Relaxed structures: Cmcm BaPd(010) on Fd-3m C(110)

4 cells of BaPd(010) on 9 of C(110), with [100] along [1-1-2]; the film is strained by +0.3% and −0.8% in the plane and +0.5% along its normal. The learned potential PET-MAD placed the film on the substrate, for up to three pairs of terminations. DFT then relaxed up to 6 Å on each side of the interface, with the rest of the substrate held and the rest of the film rigid, and the same atoms of each slab alone.

The strained slab of Cmcm BaPd(010) alone (16 Ba and 16 Pd atoms), relaxed in r2SCAN+rVV10:
32
Lattice="2.5165 3.5588 0 -15.0987 10.6764 0 0 0 22.4" pbc="T T F"
Ba -1.355 4.314 6.59
Ba -5.128 6.979 6.589
Ba -8.903 9.65 6.591
Ba -12.679 12.319 6.593
Pd -0.732 1.198 7.584
Pd -4.506 3.87 7.572
Pd -8.28 6.542 7.58
Pd -12.054 9.208 7.58
Pd -2.618 2.54 9.081
Pd -6.388 5.204 9.08
Pd -10.166 7.876 9.088
Pd -13.938 10.543 9.088
Ba 0.53 2.978 9.921
Ba -3.244 5.645 9.919
Ba -7.016 8.313 9.919
Ba -10.791 10.983 9.921
Ba -2.616 2.53 12.478
Ba -6.391 5.199 12.478
Ba -10.166 7.868 12.478
Ba -13.94 10.538 12.478
Pd 0.536 2.982 13.325
Pd -3.239 5.651 13.325
Pd -7.013 8.32 13.325
Pd -10.788 10.989 13.325
Pd -1.355 4.31 14.818
Pd -5.13 6.979 14.818
Pd -8.904 9.648 14.818
Pd -12.679 12.317 14.818
Ba -0.725 1.198 15.811
Ba -4.499 3.867 15.811
Ba -8.274 6.536 15.811
Ba -12.049 9.205 15.811
